Relaxed structures from a DFT study of the reaction O-H* + InCp → O-In* + CpH (first ligand exchange) on hydroxylated β-Ga2O3(010), with 5.8 terminal OH and 5.8 bridging OH per nm²

They can include metastable forms and reference structures, such as a clean host or a free molecule. Learned potentials proposed many of the starting structures, and made any amorphous part.

A slab (Ga48H31InO88), relaxed in r2SCAN+rVV10 with the first 64 atoms held:
168
Lattice="11.595 0 0 -2.9132 11.8541 0 0 0 30" pbc="T T F"
H 0.086 2.013 6
H 5.876 2.017 6.003
H 3.481 5.823 6.08
H 9.279 5.826 6.08
H 0.776 6.104 6.14
H 6.575 6.106 6.142
H 3.143 9.469 6.338
H 8.938 9.467 6.337
O 2.661 6.245 6.365
O 8.458 6.245 6.366
O -0.102 5.953 6.536
O 5.697 5.956 6.537
O 2.764 10.25 6.752
O 8.56 10.249 6.75
O -0.211 1.915 6.909
O 5.583 1.913 6.912
H -0.789 7.461 7.335
H 5.008 7.463 7.335
H 4.661 0.448 7.402
H 10.461 0.448 7.402
H -1.98 11.414 7.382
H 3.818 11.414 7.382
H 4.384 3.201 7.571
H 10.173 3.206 7.567
Ga 0.117 4.928 8.009
Ga 5.914 4.929 8.009
Ga 2.827 6.977 7.999
Ga 8.624 6.977 8
O 1.466 0.061 8.066
O 7.263 0.061 8.067
O -1.32 7.886 8.054
O 4.477 7.888 8.054
O 1.3 11.826 8.139
O 7.098 11.827 8.137
O 1.547 3.789 8.156
O 7.344 3.789 8.156
O 4.306 3.982 8.152
O 10.102 3.982 8.155
O 1.374 8.075 8.207
O 7.172 8.075 8.207
Ga 1.709 9.922 8.244
Ga 7.506 9.922 8.243
Ga 1.116 1.959 8.26
Ga 6.912 1.959 8.261
Ga 2.921 4.041 9.534
Ga 8.717 4.042 9.535
Ga 4.236 1.048 9.645
Ga 10.034 1.049 9.644
O 2.686 2.036 9.598
O 8.483 2.036 9.598
O 0.06 5.902 9.586
O 5.857 5.903 9.587
O 2.857 5.961 9.554
O 8.654 5.961 9.555
Ga -0.029 7.827 9.558
Ga 5.768 7.827 9.558
O 0.17 9.835 9.603
O 5.967 9.835 9.604
Ga -1.381 10.825 9.586
Ga 4.416 10.825 9.586
O 2.834 9.941 9.747
O 8.632 9.941 9.747
O 0.026 1.931 9.768
O 5.823 1.93 9.769
O -1.293 7.883 11.039
O 4.508 7.876 11.044
O 1.541 3.849 11.135
O 7.341 3.854 11.131
O 4.149 3.988 11.052
O 9.947 3.978 11.051
Ga -0.035 4.838 11.069
Ga 5.762 4.846 11.081
Ga 2.897 7.003 11.069
Ga 8.698 7.002 11.073
O 1.329 8.014 11.137
O 7.129 8.011 11.145
O 4.272 0.043 11.183
O 10.071 0.049 11.19
Ga 1.327 1.872 11.223
Ga 7.13 1.873 11.213
Ga 1.546 9.99 11.208
Ga 7.349 9.991 11.215
O -1.406 11.815 11.157
O 4.397 11.816 11.151
Ga 2.987 4.047 12.572
Ga 8.779 4.044 12.565
O 0.042 5.903 12.571
O 5.853 5.894 12.597
O 2.812 5.965 12.588
O 8.621 5.967 12.597
Ga -0.127 7.821 12.564
Ga 5.672 7.81 12.571
O 0.088 9.805 12.644
Ga 4.346 1.058 12.725
Ga 10.147 1.072 12.73
O 5.951 1.939 12.712
O 2.776 2.062 12.653
O 8.565 2.06 12.666
O 5.894 9.793 12.654
O 2.708 9.936 12.74
Ga -1.482 10.817 12.714
Ga 4.323 10.8 12.692
O 0.174 1.92 12.75
O 8.502 9.941 12.753
O 4.282 4.019 14.018
O 10.095 3.991 14.008
O -1.416 7.862 14.019
O 4.385 7.856 14.025
Ga 0.086 4.887 14.086
Ga 5.882 4.871 14.123
Ga 2.797 6.967 14.126
Ga 8.598 6.97 14.137
O 4.275 0.036 14.25
Ga 7.143 1.902 14.242
O 1.638 3.908 14.174
O 7.462 3.92 14.165
O 1.241 7.955 14.152
O 7.038 7.952 14.191
Ga 1.436 9.968 14.219
Ga 7.242 9.962 14.242
O 4.387 11.826 14.229
O 10.067 0.038 14.256
Ga 1.439 1.9 14.259
O -1.435 11.831 14.264
Ga 9.008 4.021 15.513
Ga 5.494 7.842 15.541
Ga -0.296 7.856 15.526
O 5.885 2.042 15.64
O 2.813 2.161 15.62
Ga 3.217 4.001 15.551
O 5.889 5.934 15.646
O 0.096 5.958 15.6
O 0.056 9.7 15.59
O 5.83 9.708 15.618
O 0.05 1.963 15.667
O 8.575 2.157 15.68
O 2.831 5.912 15.661
O 8.658 5.909 15.679
O 2.743 9.89 15.749
O 8.551 9.912 15.744
Ga 10.04 1.031 15.81
Ga 4.321 1.113 15.786
Ga -1.381 10.818 15.813
Ga 4.381 10.816 15.765
H -0.028 2.753 16.235
H -0.35 5.472 16.333
H 3.37 6.417 16.337
H 5.408 5.444 16.361
H 9.188 6.418 16.363
H 2.185 10.335 16.431
H 8.021 10.302 16.476
O 10.335 4.043 16.864
O 4.379 4.129 17.013
O -1.345 7.528 17.022
O 4.416 7.537 17.024
O 4.48 0.046 17.268
O 10.204 0.011 17.294
H 3.948 8.318 17.334
H -1.716 8.308 17.443
O 4.344 11.748 17.357
In 6.934 2.344 17.544
O -1.192 11.52 17.457
H 0.679 11.758 17.647
H 0.946 0.165 17.737
H 3.445 11.62 17.715
H 6.438 11.695 17.717
H 10.012 4.043 17.77
H 3.977 4.485 17.811

A slab (Ga48H31InO88), relaxed in r2SCAN+rVV10 with the first 64 atoms held:
168
Lattice="11.595 0 0 -2.9132 11.8541 0 0 0 30" pbc="T T F"
H 0.086 2.013 6
H 5.876 2.017 6.003
H 3.481 5.823 6.08
H 9.279 5.826 6.08
H 0.776 6.104 6.14
H 6.575 6.106 6.142
H 3.143 9.469 6.338
H 8.938 9.467 6.337
O 2.661 6.245 6.366
O 8.458 6.245 6.366
O -0.102 5.953 6.536
O 5.697 5.956 6.538
O 8.56 10.249 6.75
O 2.764 10.25 6.752
O -0.211 1.915 6.909
O 5.583 1.913 6.912
H -0.789 7.461 7.334
H 5.008 7.463 7.335
H 4.661 0.448 7.402
H 10.461 0.448 7.402
H -1.98 11.414 7.382
H 3.818 11.414 7.382
H 4.384 3.201 7.571
H 10.173 3.206 7.567
Ga 0.117 4.928 8.009
Ga 5.914 4.929 8.009
Ga 2.827 6.977 7.999
Ga 8.624 6.977 8
O 1.466 0.061 8.066
O 7.262 0.062 8.067
O -1.32 7.886 8.054
O 4.476 7.888 8.054
O 1.3 11.826 8.138
O 7.098 11.827 8.137
O 1.547 3.789 8.156
O 7.344 3.789 8.156
O 4.306 3.982 8.152
O 10.102 3.982 8.155
O 1.374 8.075 8.206
O 7.172 8.075 8.206
Ga 1.709 9.922 8.244
Ga 7.506 9.922 8.244
Ga 1.116 1.959 8.26
Ga 6.912 1.959 8.261
Ga 2.921 4.041 9.534
Ga 8.717 4.042 9.535
Ga 4.236 1.048 9.644
Ga 10.034 1.049 9.644
O 2.686 2.036 9.598
O 8.483 2.036 9.598
O 0.06 5.902 9.586
O 5.857 5.903 9.587
O 2.857 5.961 9.554
O 8.654 5.961 9.554
Ga -0.03 7.827 9.558
Ga 5.768 7.827 9.558
O 0.17 9.834 9.603
O 5.967 9.835 9.604
Ga -1.381 10.825 9.586
Ga 4.416 10.825 9.586
O 2.834 9.941 9.747
O 8.632 9.941 9.747
O 0.026 1.931 9.768
O 5.823 1.93 9.769
O -1.293 7.883 11.039
O 4.505 7.88 11.042
O 1.545 3.849 11.141
O 7.337 3.849 11.131
O 4.153 3.982 11.054
O 9.946 3.977 11.05
Ga -0.035 4.836 11.069
Ga 5.764 4.851 11.086
Ga 2.898 7 11.07
Ga 8.696 7.005 11.07
O 1.329 8.011 11.137
O 7.128 8.013 11.135
O 4.274 0.046 11.185
O 10.072 0.05 11.187
Ga 1.329 1.875 11.222
Ga 7.125 1.872 11.215
Ga 1.547 9.989 11.206
Ga 7.346 9.993 11.213
O -1.399 11.819 11.154
O 4.392 11.817 11.153
Ga 3.003 4.044 12.577
Ga 8.771 4.048 12.563
O 0.047 5.899 12.571
O 5.833 5.896 12.596
O 2.82 5.963 12.594
O 8.614 5.964 12.588
Ga -0.13 7.817 12.564
Ga 5.679 7.813 12.565
O 0.088 9.806 12.643
O 5.893 9.803 12.641
Ga 4.348 1.061 12.725
Ga 10.153 1.062 12.732
O 5.961 1.926 12.744
O 2.776 2.062 12.66
O 8.571 2.054 12.654
O 2.704 9.935 12.737
O 8.505 9.953 12.744
Ga -1.48 10.819 12.709
Ga 4.319 10.802 12.698
O 0.175 1.919 12.75
O 4.281 3.996 14.048
O 10.081 4.001 14.006
O -1.417 7.849 14.018
O 4.387 7.895 14.025
Ga 0.07 4.892 14.091
Ga 2.809 7.003 14.109
Ga 8.594 6.957 14.132
O 1.232 7.951 14.144
O 7.063 7.972 14.135
Ga 7.214 1.896 14.225
O 1.625 3.906 14.193
O 7.436 3.911 14.156
Ga 5.867 4.913 14.163
Ga 1.432 9.957 14.215
Ga 7.241 9.961 14.233
O 4.373 11.814 14.246
O 4.284 0.032 14.251
O 10.064 0.033 14.257
Ga 1.42 1.889 14.264
O -1.427 11.824 14.265
Ga 3.15 4.02 15.534
Ga 8.979 3.997 15.511
Ga 5.543 7.797 15.508
Ga -0.303 7.85 15.528
O 2.816 2.149 15.616
O 8.566 2.156 15.632
O 2.842 5.943 15.634
O 0.098 5.953 15.612
O 5.862 5.951 15.637
O 0.049 9.697 15.591
O 5.839 9.669 15.609
O 0.034 1.954 15.664
O 5.882 2.003 15.708
O 8.648 5.899 15.677
O 2.744 9.841 15.72
O 8.538 9.905 15.749
Ga 4.257 1.041 15.803
Ga 10.006 1.031 15.817
Ga -1.4 10.803 15.812
Ga 4.386 10.768 15.778
H -0.042 2.745 16.231
H -0.363 5.467 16.336
H 3.336 6.381 16.359
H 9.186 6.403 16.358
H 2.202 10.218 16.446
H 6.439 1.749 16.465
H 8 10.31 16.469
O 10.305 4.035 16.862
O -1.356 7.524 17.021
O 3.926 4.184 17.231
O 4.633 7.486 17.163
O 4.454 0.041 17.301
O 4.407 11.71 17.327
O 7.27 11.848 17.286
H -1.743 8.303 17.431
O -1.213 11.533 17.446
H 0.902 0.141 17.729
H 4.429 8.24 17.726
H 0.654 11.731 17.673
H 3.52 11.727 17.719
H 6.4 11.721 17.697
H 3.826 3.393 17.77
H 9.995 4.056 17.771
In 5.831 5.441 17.796

A slab (Ga48H31InO88), relaxed in r2SCAN+rVV10 with the first 64 atoms held:
168
Lattice="11.595 0 0 -2.9132 11.8541 0 0 0 30" pbc="T T F"
H 0.086 2.013 6
H 5.876 2.017 6.003
H 3.481 5.823 6.08
H 9.279 5.826 6.08
H 0.776 6.104 6.14
H 6.575 6.106 6.142
H 3.143 9.469 6.338
H 8.938 9.467 6.337
O 2.661 6.245 6.365
O 8.458 6.245 6.366
O -0.102 5.953 6.536
O 5.697 5.956 6.537
O 2.764 10.25 6.752
O 8.56 10.249 6.75
O -0.211 1.915 6.909
O 5.583 1.913 6.912
H -0.789 7.461 7.335
H 5.008 7.463 7.335
H 4.661 0.448 7.402
H 10.461 0.448 7.402
H -1.98 11.414 7.382
H 3.818 11.414 7.382
H 4.384 3.201 7.571
H 10.173 3.206 7.567
Ga 0.117 4.928 8.009
Ga 5.914 4.929 8.009
Ga 2.827 6.977 7.999
Ga 8.624 6.977 8
O 1.466 0.061 8.066
O 7.263 0.061 8.067
O -1.32 7.886 8.054
O 4.477 7.888 8.054
O 1.3 11.826 8.139
O 7.098 11.827 8.137
O 1.547 3.789 8.156
O 7.344 3.789 8.156
O 4.306 3.982 8.152
O 10.102 3.982 8.155
O 1.374 8.075 8.207
O 7.172 8.075 8.207
Ga 1.709 9.922 8.244
Ga 7.506 9.922 8.243
Ga 1.116 1.959 8.26
Ga 6.912 1.959 8.261
Ga 2.921 4.041 9.534
Ga 8.717 4.042 9.535
Ga 4.236 1.048 9.645
Ga 10.034 1.049 9.644
O 2.686 2.036 9.598
O 8.483 2.036 9.598
O 0.06 5.902 9.586
O 5.857 5.903 9.587
O 2.857 5.961 9.554
O 8.654 5.961 9.555
Ga -0.029 7.827 9.558
Ga 5.768 7.827 9.558
O 0.17 9.835 9.603
O 5.967 9.835 9.604
Ga -1.381 10.825 9.586
Ga 4.416 10.825 9.586
O 2.834 9.941 9.747
O 8.632 9.941 9.747
O 0.026 1.931 9.768
O 5.823 1.93 9.769
O -1.29 7.88 11.041
O 4.508 7.882 11.05
O 1.544 3.851 11.137
O 7.336 3.851 11.129
O 4.15 3.983 11.055
O 9.945 3.978 11.053
Ga -0.036 4.834 11.067
Ga 5.761 4.852 11.086
Ga 2.903 7.001 11.069
Ga 8.694 7.009 11.067
O 1.331 8.01 11.138
O 7.128 8.013 11.138
O 4.276 0.043 11.185
O 10.071 0.048 11.186
Ga 1.33 1.873 11.22
Ga 7.124 1.874 11.215
Ga 1.55 9.988 11.208
Ga 7.345 9.99 11.213
O -1.398 11.816 11.155
O 4.39 11.818 11.153
Ga 2.992 4.047 12.577
Ga 8.766 4.051 12.563
O 0.054 5.896 12.573
O 5.836 5.9 12.593
O 2.829 5.97 12.593
O 8.615 5.966 12.583
Ga -0.12 7.812 12.562
Ga 5.675 7.815 12.582
O 0.091 9.797 12.649
O 5.892 9.801 12.637
Ga 4.348 1.064 12.723
Ga 10.151 1.069 12.725
O 0.172 1.925 12.743
O 5.957 1.936 12.741
O 2.775 2.06 12.651
O 8.57 2.061 12.654
O 2.71 9.923 12.738
O 8.507 9.947 12.745
Ga -1.477 10.814 12.708
Ga 4.321 10.803 12.7
O 4.27 4.002 14.04
O 10.069 4.024 14.019
O -1.405 7.823 14.021
Ga 0.072 4.878 14.084
Ga 2.837 6.999 14.12
Ga 8.592 6.955 14.126
O 4.408 7.886 14.072
O 4.287 0.029 14.244
Ga 7.21 1.901 14.224
O 1.613 3.884 14.18
O 7.431 3.916 14.154
Ga 5.86 4.913 14.157
O 1.241 7.941 14.168
O 7.067 7.97 14.151
Ga 1.441 9.956 14.219
Ga 7.238 9.975 14.23
O 4.366 11.824 14.24
O 10.07 0.047 14.251
Ga 1.42 1.889 14.256
O -1.428 11.826 14.259
Ga 3.183 4.004 15.545
Ga 8.959 4.004 15.521
Ga -0.307 7.871 15.525
O 2.821 2.139 15.602
O 8.564 2.163 15.634
O 2.772 5.924 15.641
O 5.775 5.927 15.631
Ga 5.597 7.801 15.556
O 0.044 9.709 15.587
O 5.844 9.707 15.569
O 0.032 1.957 15.661
O 5.874 2.009 15.702
O 0.146 5.931 15.653
O 8.623 5.909 15.68
O 2.747 9.845 15.716
O 8.543 9.909 15.746
Ga 4.26 1.029 15.802
Ga 10.002 1.035 15.816
Ga -1.403 10.819 15.813
Ga 4.385 10.776 15.776
H 1.853 5.986 15.973
H -0.02 2.737 16.241
H -0.384 5.438 16.34
H 9.161 6.407 16.362
H 6.429 1.777 16.468
H 2.213 10.203 16.456
H 8.001 10.308 16.466
O 10.302 4.077 16.86
O -1.341 7.515 17.02
O 4.456 0.039 17.303
O 10.183 0.003 17.287
O 3.895 4.167 17.254
O 4.419 11.723 17.321
O 5.212 7.638 17.381
H -1.716 8.291 17.445
O -1.217 11.542 17.449
H 0.896 0.141 17.737
H 0.657 11.736 17.679
H 3.542 11.726 17.732
H 6.397 11.736 17.694
H 3.862 3.344 17.753
H 9.992 4.12 17.77
In 5.877 5.399 17.778
H 5.338 8.423 17.923
